Relaxed point defects in Bi14Te13S8 (R-3)

Each is one defect in a periodic cell, named by the atoms that it adds and removes. Nearby atoms may have rearranged, and its site needn't be the most stable one. Unless it was free, the lattice is the bulk crystal's, which may come from another functional.

Os in place of one Bi atom (Bi27OsS16Te26, charge -1), loosely relaxed in r2SCAN+rVV10:
70
Lattice="-11.2059 0 0 -5.603 -9.7046 0 -5.603 -3.2349 20.4549" pbc="T T T"
Te -5.662 -9.457 0.177
S -8.313 -6.924 0.307
S -5.063 -5.798 0.289
Bi -10.356 -8.713 1.726
Os -6.393 -7.33 1.717
Bi -13.579 -6.105 1.717
Bi -9.646 -4.709 1.691
Bi -5.591 -3.289 1.798
Bi -1.659 -1.898 1.895
Bi -8.69 -0.475 1.88
S -11.245 -6.493 3.071
Te -7.81 -8.962 3.291
Te -15.48 -7.798 3.321
Te -7.18 -5.32 3.309
Te -3.24 -3.826 3.602
Te -10.384 -2.349 3.563
Te -6.23 -0.864 3.615
Te -12.86 -8.308 6.598
Te -8.779 -6.995 6.614
Te -4.925 -5.607 6.581
Te -11.962 -4.139 6.637
Te -7.941 -2.677 6.581
Te -3.857 -1.481 6.603
S -16.803 -9.72 7.114
Bi -10.413 -8.866 8.317
Bi -13.691 -5.972 8.324
Bi -9.509 -4.58 8.331
Bi -5.592 -3.241 8.391
Bi -14.468 -10.129 8.478
Bi -6.403 -7.478 8.477
Bi -12.736 -1.805 8.507
S -12.077 -10.636 10.183
S -8.042 -9.29 10.229
S -15.228 -7.834 10.235
Te -11.207 -6.47 10.213
S -7.168 -5.114 10.189
S -14.373 -3.643 10.208
S -10.32 -2.294 10.251
Bi -9.668 -11.133 11.927
Bi -16.002 -5.462 11.949
Bi -7.933 -2.812 11.935
Bi -16.805 -9.706 12.017
Bi -12.891 -8.37 12.089
Bi -8.716 -6.972 12.097
Bi -12.002 -4.066 12.093
S -5.603 -3.227 13.317
Te -18.53 -11.443 13.824
Te -14.457 -10.279 13.836
Te -10.44 -8.798 13.805
Te -17.481 -7.337 13.839
Te -13.623 -5.945 13.807
Te -9.567 -4.621 13.808
Te -16.142 -12.033 16.872
Te -11.989 -10.6 16.875
Te -19.175 -9.097 16.863
Te -14.423 -3.755 16.913
Te -15.146 -7.905 16.955
Te -7.261 -5.064 16.99
S -11.186 -6.477 17.398
Bi -20.773 -11.07 18.627
Bi -16.912 -9.672 18.635
Bi -13.699 -12.373 18.661
Bi -16.01 -5.625 18.716
Bi -12.017 -4.242 18.736
Bi -12.705 -8.305 18.832
Bi -8.856 -6.822 18.77
S -18.461 -11.587 20.39
S -17.679 -7.357 20.357
S -13.632 -6.063 20.45
S -9.584 -4.554 20.424

Os in place of one Bi atom (Bi27OsS16Te26, charge +1, atomic moments summing to 1.7 μB), loosely relaxed in r2SCAN+rVV10:
70
Lattice="-11.2059 0 0 -5.603 -9.7046 0 -5.603 -3.2349 20.4549" pbc="T T T"
S -8.045 -2.835 0.005
S -4.011 -1.349 -0.001
Te -5.674 -9.479 0.162
S -8.327 -6.919 0.249
S -5.072 -5.825 0.293
Bi -10.385 -8.689 1.711
Os -6.39 -7.293 1.66
Bi -13.545 -6.079 1.711
Bi -9.657 -4.671 1.684
Bi -5.594 -3.254 1.81
Bi -1.644 -1.915 1.9
Bi -8.703 -0.497 1.879
S -11.249 -6.478 3.067
Te -7.827 -8.955 3.32
Te -15.456 -7.789 3.313
Te -7.221 -5.289 3.337
Te -3.245 -3.832 3.597
Te -10.378 -2.376 3.581
Te -6.224 -0.857 3.615
Te -12.854 -8.309 6.614
Te -8.771 -7.001 6.636
Te -4.925 -5.606 6.606
Te -7.93 -2.678 6.583
Te -3.845 -1.482 6.615
Te -11.958 -4.139 6.653
S -16.795 -9.719 7.123
Bi -10.407 -8.873 8.342
Bi -13.686 -5.964 8.343
Bi -9.503 -4.578 8.342
Bi -5.586 -3.238 8.416
Bi -14.465 -10.126 8.495
Bi -6.399 -7.486 8.5
Bi -12.717 -1.803 8.52
S -12.064 -10.634 10.198
S -8.024 -9.289 10.245
Te -11.199 -6.468 10.228
S -7.171 -5.108 10.206
S -14.376 -3.651 10.22
S -15.221 -7.834 10.251
S -10.322 -2.292 10.261
Bi -9.675 -11.133 11.939
Bi -7.925 -2.817 11.94
Bi -16.798 -9.705 12.029
Bi -15.994 -5.448 11.958
Bi -12.893 -8.369 12.094
Bi -8.711 -6.973 12.104
Bi -11.996 -4.062 12.097
S -5.601 -3.221 13.335
Te -18.528 -11.445 13.828
Te -14.444 -10.278 13.848
Te -10.439 -8.795 13.806
Te -17.475 -7.333 13.847
Te -13.617 -5.94 13.809
Te -9.561 -4.62 13.812
Te -16.149 -12.043 16.848
Te -11.981 -10.608 16.848
Te -19.19 -9.124 16.854
Te -15.135 -7.925 16.915
Te -7.26 -5.078 16.939
Te -14.436 -3.762 16.881
S -11.218 -6.475 17.37
Bi -13.7 -12.383 18.611
Bi -20.77 -11.091 18.571
Bi -16.911 -9.707 18.621
Bi -8.868 -6.802 18.739
Bi -16.004 -5.635 18.667
Bi -12.016 -4.241 18.737
Bi -12.732 -8.287 18.772
S -18.419 -11.602 20.415
S -17.732 -7.334 20.406

Os in place of one Bi atom (Bi27OsS16Te26, charge +3, atomic moments summing to 1.8 μB), loosely relaxed in r2SCAN+rVV10:
70
Lattice="-11.2059 0 0 -5.603 -9.7046 0 -5.603 -3.2349 20.4549" pbc="T T T"
S -8.794 -6.902 0.021
S -4.768 -5.545 0.045
S -8.035 -2.838 0.018
S -4.026 -1.378 0.047
Te -11.198 -0.003 0.013
Bi -13.526 -6.062 1.71
Bi -9.683 -4.68 1.741
Bi -10.409 -8.684 1.753
Bi -5.617 -3.256 1.825
Bi -6.399 -7.304 1.913
Bi -1.709 -1.892 1.9
Bi -8.73 -0.512 1.917
S -11.227 -6.465 3.126
Te -8.038 -9.186 3.616
Te -15.157 -7.852 3.611
Te -3.257 -3.851 3.626
Te -10.458 -2.332 3.608
Te -6.285 -0.892 3.638
Te -7.326 -5.003 3.656
Te -12.787 -8.271 6.607
Te -11.948 -4.117 6.637
Te -7.992 -2.627 6.606
Te -3.929 -1.547 6.601
Te -5.1 -5.839 6.84
Te -8.476 -7.102 6.899
S -16.918 -9.367 7.312
Bi -10.433 -8.896 8.316
Bi -13.667 -5.951 8.329
Bi -9.501 -4.621 8.324
Bi -5.625 -3.282 8.386
Bi -14.48 -10.091 8.48
Bi -12.746 -1.741 8.468
Os -6.348 -7.494 8.644
S -7.05 -5.573 9.933
S -7.659 -8.962 10.035
S -15.603 -7.753 10.003
S -12.16 -10.619 10.177
Te -11.214 -6.486 10.213
S -14.351 -3.602 10.172
S -10.353 -2.246 10.234
Bi -9.744 -11.188 11.915
Bi -16.002 -5.487 11.911
Bi -8.04 -2.73 11.94
Bi -16.828 -9.661 12
Bi -8.685 -6.943 12.084
Bi -12.009 -4.051 12.062
Bi -12.822 -8.36 12.156
S -5.61 -3.206 13.243
Te -18.566 -11.418 13.765
Te -10.432 -8.811 13.806
Te -17.475 -7.311 13.848
Te -13.645 -5.916 13.783
Te -9.579 -4.622 13.804
Te -14.444 -10.302 13.856
Te -16.128 -12.089 16.84
Te -15.078 -7.967 16.846
Te -11.968 -10.627 16.87
Te -19.158 -9.124 16.852
Te -7.263 -5.096 16.881
Te -14.374 -3.764 16.876
S -11.196 -6.505 17.36
Bi -13.689 -12.448 18.582
Bi -20.716 -11.061 18.576
Bi -16.02 -5.655 18.579
Bi -16.797 -9.721 18.652
Bi -12.011 -4.275 18.737
Bi -12.722 -8.287 18.755
Bi -8.885 -6.899 18.762
S -18.38 -11.596 20.431
S -17.646 -7.413 20.44

Os in place of one Bi atom (Bi27OsS16Te26, atomic moments summing to 0.9 μB), loosely relaxed in r2SCAN+rVV10:
70
Lattice="-11.2059 0 0 -5.603 -9.7046 0 -5.603 -3.2349 20.4549" pbc="T T T"
Te -5.66 -9.465 0.142
S -8.319 -6.918 0.271
S -5.06 -5.816 0.285
Bi -10.386 -8.696 1.714
Os -6.412 -7.315 1.68
Bi -13.569 -6.078 1.711
Bi -9.659 -4.679 1.688
Bi -5.587 -3.261 1.792
Bi -1.652 -1.898 1.879
Bi -8.714 -0.489 1.872
S -11.256 -6.478 3.067
Te -7.841 -8.966 3.311
Te -15.462 -7.793 3.322
Te -7.2 -5.284 3.299
Te -3.246 -3.813 3.602
Te -10.386 -2.362 3.576
Te -6.232 -0.848 3.616
Te -12.86 -8.309 6.604
Te -8.771 -6.999 6.619
Te -4.93 -5.603 6.588
Te -11.96 -4.142 6.641
Te -7.936 -2.681 6.573
Te -3.853 -1.48 6.604
S -16.799 -9.72 7.111
Bi -10.408 -8.869 8.328
Bi -13.693 -5.968 8.331
Bi -9.507 -4.58 8.334
Bi -5.592 -3.238 8.403
Bi -14.468 -10.129 8.484
Bi -6.401 -7.484 8.484
Bi -12.727 -1.806 8.508
S -12.072 -10.635 10.189
S -8.033 -9.292 10.234
S -15.224 -7.833 10.239
Te -11.203 -6.471 10.218
S -7.173 -5.112 10.193
S -14.373 -3.645 10.208
S -10.322 -2.295 10.251
Bi -9.672 -11.135 11.931
Bi -15.998 -5.454 11.948
Bi -7.929 -2.816 11.935
Bi -16.799 -9.707 12.017
Bi -12.892 -8.37 12.089
Bi -8.712 -6.974 12.097
Bi -11.999 -4.065 12.088
S -5.604 -3.224 13.326
Te -18.527 -11.447 13.822
Te -14.451 -10.279 13.842
Te -10.439 -8.795 13.799
Te -17.471 -7.335 13.837
Te -13.621 -5.942 13.803
Te -9.566 -4.624 13.809
Te -16.148 -12.047 16.843
Te -19.168 -9.108 16.843
Te -11.968 -10.598 16.863
Te -15.118 -7.912 16.934
Te -7.255 -5.072 16.948
Te -14.435 -3.774 16.904
S -11.209 -6.484 17.373
Bi -13.699 -12.388 18.625
Bi -20.767 -11.078 18.604
Bi -16.902 -9.694 18.621
Bi -8.853 -6.823 18.739
Bi -16.002 -5.622 18.69
Bi -12.009 -4.243 18.731
Bi -12.708 -8.291 18.795
S -18.415 -11.599 20.41
S -17.73 -7.383 20.376
S -13.647 -6.064 20.447
S -9.586 -4.542 20.419

Os in place of one Bi atom (Bi27OsS16Te26, charge +2, atomic moments summing to 2.4 μB), loosely relaxed in r2SCAN+rVV10:
70
Lattice="-11.2059 0 0 -5.603 -9.7046 0 -5.603 -3.2349 20.4549" pbc="T T T"
S -8.075 -2.817 0.017
S -4.017 -1.358 0.007
Te -5.697 -9.451 0.148
S -8.326 -6.952 0.238
S -5.095 -5.819 0.289
Bi -10.402 -8.696 1.713
Os -6.417 -7.29 1.663
Bi -13.549 -6.074 1.698
Bi -9.665 -4.683 1.7
Bi -5.567 -3.26 1.813
Bi -1.655 -1.906 1.888
Bi -8.709 -0.489 1.873
S -11.271 -6.483 3.066
Te -7.847 -8.965 3.316
Te -15.462 -7.782 3.318
Te -7.195 -5.288 3.364
Te -3.232 -3.823 3.604
Te -10.381 -2.393 3.567
Te -6.259 -0.871 3.606
Te -12.851 -8.313 6.622
Te -8.762 -7.004 6.643
Te -4.916 -5.61 6.595
Te -7.929 -2.675 6.592
Te -3.848 -1.477 6.613
Te -11.953 -4.136 6.656
S -16.788 -9.721 7.129
Bi -10.405 -8.878 8.348
Bi -13.676 -5.966 8.342
Bi -9.496 -4.583 8.348
Bi -5.579 -3.241 8.416
Bi -14.464 -10.125 8.509
Bi -6.392 -7.493 8.505
Bi -12.711 -1.801 8.528
S -12.048 -10.646 10.202
Te -11.199 -6.466 10.234
S -7.168 -5.105 10.213
S -14.378 -3.648 10.231
S -8.01 -9.286 10.255
S -15.217 -7.839 10.262
S -10.332 -2.29 10.268
Bi -7.919 -2.821 11.946
Bi -9.679 -11.134 11.95
Bi -16.795 -9.706 12.038
Bi -15.991 -5.444 11.965
Bi -12.893 -8.365 12.11
Bi -8.709 -6.974 12.114
Bi -11.993 -4.059 12.108
S -5.602 -3.22 13.347
Te -18.525 -11.446 13.841
Te -10.438 -8.79 13.815
Te -13.616 -5.939 13.818
Te -9.557 -4.622 13.816
Te -14.441 -10.281 13.856
Te -17.476 -7.334 13.859
Te -16.149 -12.058 16.826
Te -11.994 -10.594 16.841
Te -19.196 -9.112 16.823
Te -15.135 -7.918 16.886
Te -7.275 -5.081 16.924
Te -14.424 -3.751 16.868
S -11.202 -6.486 17.372
Bi -20.761 -11.075 18.548
Bi -13.708 -12.391 18.572
Bi -16.914 -9.7 18.585
Bi -15.992 -5.637 18.646
Bi -8.866 -6.802 18.737
Bi -12.019 -4.237 18.737
Bi -12.727 -8.28 18.759
S -18.421 -11.601 20.404
S -17.678 -7.335 20.42

Os in place of one Bi atom (Bi27OsS16Te26, charge +2, atomic moments summing to 2.4 μB), loosely relaxed in HSE06:
70
Lattice="-11.2059 0 0 -5.603 -9.7046 0 -5.603 -3.2349 20.4549" pbc="T T T"
S -8.089 -2.817 0.014
S -4.018 -1.368 0.012
Te -5.702 -9.44 0.156
S -8.331 -6.958 0.243
S -5.091 -5.82 0.298
Os -6.413 -7.287 1.611
Bi -10.395 -8.707 1.716
Bi -13.546 -6.081 1.698
Bi -9.654 -4.68 1.695
Bi -5.573 -3.261 1.821
Bi -1.653 -1.897 1.877
Bi -8.726 -0.483 1.861
S -11.265 -6.487 3.019
Te -7.815 -8.938 3.26
Te -15.498 -7.781 3.258
Te -7.176 -5.332 3.302
Te -10.39 -2.391 3.53
Te -3.238 -3.827 3.569
Te -6.273 -0.868 3.572
Te -4.909 -5.603 6.632
Te -7.937 -2.659 6.641
Te -12.834 -8.322 6.677
Te -8.759 -6.998 6.691
Te -11.958 -4.127 6.697
Te -3.868 -1.487 6.658
S -16.794 -9.72 7.174
Bi -10.401 -8.874 8.359
Bi -13.667 -5.969 8.351
Bi -9.501 -4.583 8.359
Bi -5.584 -3.243 8.422
Bi -14.472 -10.123 8.53
Bi -6.39 -7.492 8.517
Bi -12.722 -1.794 8.543
S -12.047 -10.645 10.192
S -8.009 -9.28 10.248
Te -11.2 -6.466 10.231
S -7.172 -5.097 10.207
S -14.378 -3.65 10.227
S -15.213 -7.845 10.258
S -10.334 -2.289 10.266
Bi -9.668 -11.139 11.928
Bi -15.994 -5.446 11.941
Bi -7.914 -2.817 11.92
Bi -16.795 -9.703 12.027
Bi -12.884 -8.363 12.096
Bi -8.714 -6.969 12.099
Bi -11.993 -4.063 12.09
S -5.596 -3.222 13.291
Te -18.511 -11.449 13.806
Te -14.445 -10.279 13.812
Te -10.426 -8.798 13.771
Te -17.478 -7.336 13.817
Te -13.623 -5.942 13.766
Te -9.553 -4.61 13.765
Te -16.139 -12.051 16.873
Te -11.996 -10.584 16.881
Te -19.194 -9.12 16.858
Te -15.141 -7.912 16.935
Te -14.417 -3.75 16.915
Te -7.279 -5.089 16.962
S -11.201 -6.493 17.444
Bi -13.693 -12.398 18.582
Bi -20.766 -11.086 18.556
Bi -16.929 -9.7 18.594
Bi -15.993 -5.638 18.665
Bi -12.736 -8.282 18.781
Bi -8.854 -6.799 18.759
Bi -12.017 -4.228 18.757
S -18.424 -11.601 20.413
S -17.671 -7.334 20.434

Os in place of one Bi atom (Bi27OsS16Te26, charge +1, atomic moments summing to 1.7 μB), loosely relaxed in HSE06:
70
Lattice="-11.2059 0 0 -5.603 -9.7046 0 -5.603 -3.2349 20.4549" pbc="T T T"
S -8.053 -2.836 0.001
S -4.016 -1.357 0.001
Te -5.681 -9.465 0.164
S -8.339 -6.93 0.236
S -5.066 -5.827 0.296
Os -6.382 -7.285 1.6
Bi -10.373 -8.702 1.715
Bi -13.543 -6.085 1.711
Bi -9.637 -4.675 1.676
Bi -5.596 -3.25 1.822
Bi -1.645 -1.907 1.885
Bi -8.723 -0.483 1.861
S -11.243 -6.485 3.02
Te -7.795 -8.929 3.257
Te -15.491 -7.796 3.257
Te -7.198 -5.322 3.284
Te -10.385 -2.369 3.536
Te -3.248 -3.83 3.57
Te -6.244 -0.855 3.573
Te -4.918 -5.599 6.647
Te -7.939 -2.665 6.64
Te -12.839 -8.316 6.673
Te -8.768 -6.995 6.69
Te -11.964 -4.133 6.695
Te -3.867 -1.491 6.66
S -16.8 -9.718 7.172
Bi -10.403 -8.869 8.358
Bi -13.679 -5.969 8.358
Bi -9.51 -4.579 8.359
Bi -5.591 -3.241 8.424
Bi -14.471 -10.123 8.52
Bi -6.396 -7.485 8.517
Bi -12.728 -1.798 8.536
S -12.065 -10.634 10.195
S -8.024 -9.285 10.242
S -15.215 -7.842 10.25
Te -11.198 -6.469 10.226
S -7.174 -5.102 10.204
S -14.376 -3.654 10.217
S -10.324 -2.291 10.262
Bi -9.665 -11.139 11.919
Bi -15.996 -5.451 11.938
Bi -7.92 -2.815 11.916
Bi -16.797 -9.703 12.017
Bi -12.882 -8.369 12.081
Bi -8.715 -6.968 12.09
Bi -11.995 -4.066 12.079
S -5.596 -3.225 13.281
Te -18.516 -11.446 13.788
Te -14.451 -10.278 13.801
Te -10.427 -8.802 13.759
Te -17.478 -7.341 13.806
Te -13.619 -5.942 13.757
Te -9.561 -4.612 13.761
Te -16.14 -12.035 16.893
Te -11.988 -10.6 16.897
Te -19.189 -9.127 16.885
Te -14.428 -3.766 16.928
Te -15.143 -7.92 16.967
Te -7.26 -5.085 16.976
S -11.217 -6.479 17.432
Bi -13.687 -12.395 18.619
Bi -20.77 -11.102 18.579
Bi -16.932 -9.708 18.628
Bi -16.005 -5.634 18.683
Bi -12.742 -8.282 18.792
Bi -8.854 -6.795 18.762
Bi -12.01 -4.238 18.754
S -18.417 -11.598 20.423
S -17.73 -7.329 20.414

Os in place of one Bi atom (Bi27OsS16Te26, atomic moments summing to 0.9 μB), relaxed in HSE06:
70
Lattice="-11.2059 0 0 -5.603 -9.7046 0 -5.603 -3.2349 20.4549" pbc="T T T"
Te -5.667 -9.452 0.143
S -8.334 -6.927 0.261
S -5.052 -5.812 0.286
Os -6.41 -7.313 1.633
Bi -10.375 -8.711 1.721
Bi -13.568 -6.084 1.704
Bi -9.641 -4.685 1.678
Bi -5.592 -3.27 1.793
Bi -1.651 -1.89 1.869
Bi -8.728 -0.476 1.857
S -11.243 -6.483 3.021
Te -7.184 -5.308 3.248
Te -7.808 -8.956 3.261
Te -15.492 -7.796 3.267
Te -10.393 -2.359 3.527
Te -3.251 -3.811 3.57
Te -6.25 -0.856 3.576
Te -4.922 -5.6 6.631
Te -7.941 -2.668 6.627
Te -3.871 -1.493 6.646
Te -12.844 -8.316 6.657
Te -8.773 -6.994 6.671
Te -11.968 -4.136 6.682
S -16.803 -9.718 7.164
Bi -10.406 -8.867 8.343
Bi -13.684 -5.972 8.344
Bi -9.515 -4.579 8.348
Bi -5.597 -3.242 8.411
Bi -14.472 -10.126 8.51
Bi -6.399 -7.481 8.502
Bi -12.738 -1.801 8.524
S -12.071 -10.634 10.184
S -8.033 -9.289 10.23
S -15.219 -7.839 10.238
Te -11.203 -6.47 10.215
S -7.176 -5.105 10.189
S -14.372 -3.647 10.206
S -10.324 -2.293 10.251
Bi -9.661 -11.139 11.908
Bi -16.001 -5.457 11.927
Bi -7.925 -2.812 11.908
Bi -16.798 -9.705 12.007
Bi -12.883 -8.37 12.074
Bi -8.717 -6.969 12.081
Bi -11.998 -4.068 12.072
S -5.599 -3.226 13.268
Te -18.519 -11.445 13.78
Te -14.454 -10.279 13.795
Te -10.43 -8.8 13.752
Te -17.479 -7.34 13.793
Te -13.624 -5.943 13.75
Te -9.562 -4.614 13.755
Te -16.142 -12.038 16.89
Te -11.977 -10.591 16.912
Te -19.164 -9.105 16.875
Te -15.134 -7.914 16.983
Te -7.252 -5.078 16.99
Te -14.43 -3.771 16.953
S -11.205 -6.485 17.435
Bi -13.692 -12.398 18.641
Bi -20.772 -11.081 18.616
Bi -16.926 -9.692 18.63
Bi -15.999 -5.63 18.703
Bi -12.713 -8.29 18.817
Bi -8.837 -6.817 18.762
Bi -12.004 -4.239 18.75
S -18.42 -11.595 20.419
S -17.727 -7.379 20.379
S -13.655 -6.066 20.445
S -9.583 -4.548 20.42

Os in place of one Bi atom (Bi27OsS16Te26, charge -1), loosely relaxed in HSE06:
70
Lattice="-11.2059 0 0 -5.603 -9.7046 0 -5.603 -3.2349 20.4549" pbc="T T T"
Te -5.663 -9.443 0.182
S -8.323 -6.923 0.298
S -5.066 -5.792 0.283
Bi -10.35 -8.723 1.725
Os -6.393 -7.331 1.689
Bi -13.577 -6.106 1.7
Bi -9.634 -4.717 1.684
Bi -5.599 -3.3 1.8
Bi -1.652 -1.891 1.886
Bi -8.701 -0.468 1.872
S -11.241 -6.501 3.029
Te -7.813 -8.958 3.241
Te -15.474 -7.789 3.259
Te -7.176 -5.334 3.267
Te -10.382 -2.352 3.528
Te -3.25 -3.823 3.572
Te -6.234 -0.869 3.596
Te -12.846 -8.315 6.65
Te -4.922 -5.6 6.62
Te -7.948 -2.669 6.621
Te -3.875 -1.493 6.638
Te -8.773 -6.992 6.66
Te -11.969 -4.134 6.676
S -16.807 -9.717 7.164
Bi -10.408 -8.864 8.334
Bi -13.682 -5.974 8.337
Bi -9.518 -4.58 8.342
Bi -5.6 -3.243 8.4
Bi -14.473 -10.128 8.504
Bi -6.399 -7.475 8.495
Bi -12.747 -1.801 8.521
S -12.077 -10.634 10.18
S -8.039 -9.29 10.226
S -15.224 -7.836 10.233
Te -11.206 -6.47 10.212
S -7.174 -5.109 10.186
S -14.372 -3.643 10.205
S -10.323 -2.293 10.249
Bi -9.657 -11.138 11.905
Bi -16.007 -5.462 11.928
Bi -7.931 -2.808 11.907
Bi -16.8 -9.705 12.007
Bi -12.884 -8.368 12.074
Bi -8.722 -6.968 12.083
Bi -12.001 -4.07 12.076
S -5.601 -3.227 13.261
Te -18.52 -11.444 13.783
Te -14.457 -10.279 13.794
Te -10.434 -8.801 13.753
Te -17.484 -7.341 13.796
Te -13.627 -5.946 13.755
Te -9.564 -4.614 13.759
Te -16.14 -12.024 16.916
Te -11.996 -10.594 16.93
Te -19.177 -9.097 16.891
Te -15.166 -7.908 16.991
Te -7.255 -5.067 17.023
Te -14.414 -3.761 16.959
S -11.178 -6.473 17.459
Bi -20.775 -11.085 18.643
Bi -16.935 -9.666 18.642
Bi -13.688 -12.384 18.679
Bi -16.007 -5.638 18.729
Bi -8.839 -6.809 18.788
Bi -12.011 -4.241 18.757
Bi -12.706 -8.304 18.863
S -18.475 -11.582 20.396
S -17.67 -7.351 20.352
S -9.575 -4.559 20.428
S -13.64 -6.069 20.452

Os in place of one Bi atom (Bi27OsS16Te26, charge +3), loosely relaxed in HSE06:
70
Lattice="-11.2059 0 0 -5.603 -9.7046 0 -5.603 -3.2349 20.4549" pbc="T T T"
S -8.053 -2.79 0.016
S -4.022 -1.398 0
Te -5.695 -9.462 0.206
S -8.294 -6.934 0.231
S -5.138 -5.781 0.306
Os -6.322 -7.295 1.636
Bi -13.501 -6.034 1.617
Bi -10.363 -8.663 1.689
Bi -9.622 -4.671 1.65
Bi -5.594 -3.256 1.811
Bi -1.654 -1.889 1.908
Bi -8.688 -0.49 1.853
S -11.267 -6.46 2.98
Te -15.441 -7.721 3.201
Te -7.819 -8.908 3.252
Te -7.184 -5.363 3.281
Te -3.25 -3.89 3.542
Te -10.365 -2.37 3.528
Te -6.235 -0.843 3.561
Te -4.899 -5.63 6.636
Te -7.924 -2.666 6.648
Te -12.834 -8.355 6.689
Te -8.742 -7.026 6.696
Te -11.947 -4.135 6.682
Te -3.866 -1.505 6.661
S -16.787 -9.733 7.19
Bi -13.652 -5.984 8.332
Bi -9.498 -4.611 8.342
Bi -10.393 -8.903 8.369
Bi -5.576 -3.262 8.429
Bi -6.38 -7.515 8.534
Bi -14.472 -10.144 8.556
Bi -12.716 -1.809 8.551
S -12.031 -10.674 10.209
Te -11.191 -6.48 10.243
S -7.177 -5.093 10.229
S -14.38 -3.676 10.249
S -8.004 -9.299 10.26
S -15.2 -7.869 10.278
S -10.335 -2.305 10.292
Bi -9.669 -11.162 11.948
Bi -7.912 -2.836 11.926
Bi -15.996 -5.447 11.962
Bi -16.799 -9.712 12.058
Bi -12.885 -8.362 12.133
Bi -8.726 -6.989 12.14
Bi -11.99 -4.073 12.128
S -5.595 -3.238 13.31
Te -18.508 -11.473 13.839
Te -14.444 -10.288 13.84
Te -10.429 -8.825 13.803
Te -13.633 -5.954 13.795
Te -9.545 -4.625 13.792
Te -17.479 -7.358 13.861
Te -16.087 -12.035 16.844
Te -19.247 -9.15 16.844
Te -11.996 -10.595 16.889
Te -15.162 -7.869 16.88
Te -7.253 -5.059 16.942
Te -14.396 -3.716 16.888
S -11.2 -6.485 17.423
Bi -16.922 -9.692 18.527
Bi -13.682 -12.384 18.616
Bi -20.752 -11.098 18.56
Bi -16.002 -5.606 18.63
Bi -8.845 -6.771 18.734
Bi -11.992 -4.233 18.725
Bi -12.745 -8.291 18.77
S -18.412 -11.581 20.365
S -17.672 -7.267 20.402
